Relaxed surfaces of Pt3Ru2 (I4/mmm)

Miller indices refer to the conventional cell with roughly a = 2.7 Å, c = 19.4 Å. A slab's termination, or an adsorbate's site, needn't be the most stable one. Unless it was free, the lattice is the bulk crystal's, which may come from another functional.

A (001) slab (Pt3Ru2), relaxed in r2SCAN with the first 2 atoms held:
5
Lattice="2.7195 0 0 0 2.7195 0 0 0 22.1897" pbc="T T F"
Pt 0 0 6.008
Pt 1.36 1.36 8.037
Ru 0 0 10.007
Ru 1.36 1.36 11.765
Pt 0 0 13.684

A (001) slab with H added as an adsorbate (HPt15Ru10), relaxed in r2SCAN with the first 15 atoms held:
26
Lattice="2.7195 5.439 0 -5.439 2.7195 0 0 0 22.1897" pbc="T T F"
Pt 0 0 6.006
Pt -2.719 2.719 6.006
Pt 0 2.719 6.006
Pt -2.719 5.439 6.006
Pt 0 5.439 6.006
Ru -1.36 1.36 7.924
Ru -4.079 4.079 7.924
Ru -1.36 4.079 7.924
Ru 1.36 4.079 7.924
Ru -1.36 6.799 7.924
Ru 0 0 9.683
Ru -2.719 2.719 9.683
Ru 0 2.719 9.683
Ru -2.719 5.439 9.683
Ru 0 5.439 9.683
Pt -1.36 1.363 11.662
Pt -4.073 4.075 11.651
Pt -1.36 4.079 11.661
Pt 1.354 4.084 11.651
Pt -1.359 6.795 11.662
Pt 0 0 13.674
Pt 0.014 2.715 13.678
Pt -2.711 2.754 13.743
Pt -2.734 5.443 13.678
Pt -0.009 5.404 13.743
H -2.719 1.36 14.771

A (001) slab with H added as an adsorbate (HPt15Ru10), relaxed in r2SCAN with the first 15 atoms held:
26
Lattice="2.7195 5.439 0 -5.439 2.7195 0 0 0 22.1897" pbc="T T F"
Pt 0 0 6.006
Pt -2.719 2.719 6.006
Pt 0 2.719 6.006
Pt -2.719 5.439 6.006
Pt 0 5.439 6.006
Ru -1.36 1.36 7.924
Ru -4.079 4.079 7.924
Ru -1.36 4.079 7.924
Ru 1.36 4.079 7.924
Ru -1.36 6.799 7.924
Ru 0 0 9.683
Ru -2.719 2.719 9.683
Ru 0 2.719 9.683
Ru -2.719 5.439 9.683
Ru 0 5.439 9.683
Pt -1.358 1.349 11.666
Pt -4.09 4.078 11.666
Pt -1.36 4.079 11.654
Pt 1.371 4.081 11.666
Pt -1.361 6.81 11.666
Pt -2.72 2.719 13.683
Pt 0.001 2.719 13.683
Pt -2.72 5.44 13.683
Pt 0.001 5.44 13.683
Pt 0 0 13.851
H 0 0 15.389

A (001) slab with S added as an adsorbate (Pt15Ru10S), relaxed in r2SCAN with the first 15 atoms held:
26
Lattice="2.7195 5.439 0 -5.439 2.7195 0 0 0 22.1897" pbc="T T F"
Pt 0 0 6.006
Pt -2.719 2.719 6.006
Pt 0 2.719 6.006
Pt -2.719 5.439 6.006
Pt 0 5.439 6.006
Ru -1.36 1.36 7.924
Ru -4.079 4.079 7.924
Ru -1.36 4.079 7.924
Ru 1.36 4.079 7.924
Ru -1.36 6.799 7.924
Ru 0 0 9.683
Ru -2.719 2.719 9.683
Ru 0 2.719 9.683
Ru -2.719 5.439 9.683
Ru 0 5.439 9.683
Pt -1.36 4.079 11.613
Pt -1.372 1.346 11.674
Pt -4.093 4.092 11.674
Pt 1.373 4.067 11.674
Pt -1.347 6.812 11.674
Pt 0 0 13.676
Pt -2.756 2.692 13.768
Pt 0.027 2.683 13.767
Pt -2.747 5.475 13.768
Pt 0.036 5.466 13.768
S -1.36 4.079 15.011

A (001) slab with S added as an adsorbate (Pt15Ru10S), relaxed in r2SCAN with the first 10 atoms held:
26
Lattice="2.7195 5.439 0 -5.439 2.7195 0 0 0 22.1897" pbc="T T F"
Pt 0 0 6.008
Pt -2.719 2.719 6.008
Pt 0 2.719 6.008
Pt -2.719 5.439 6.008
Pt 0 5.439 6.008
Pt -1.36 1.36 8.037
Pt -4.079 4.079 8.037
Pt -1.36 4.079 8.037
Pt 1.36 4.079 8.037
Pt -1.36 6.799 8.037
Ru 0 0 10.018
Ru -2.716 2.707 10.006
Ru 0.012 2.723 10.006
Ru -2.731 5.435 10.006
Ru -0.004 5.45 10.006
Ru -1.36 4.079 11.715
Ru -1.375 1.353 11.766
Ru -4.085 4.094 11.766
Ru 1.366 4.063 11.766
Ru -1.344 6.804 11.766
Pt -2.737 2.7 13.746
Pt 0.019 2.701 13.746
Pt 2.719 5.438 13.667
Pt -2.738 5.456 13.746
Pt 0.018 5.457 13.746
S -1.36 4.079 15.092
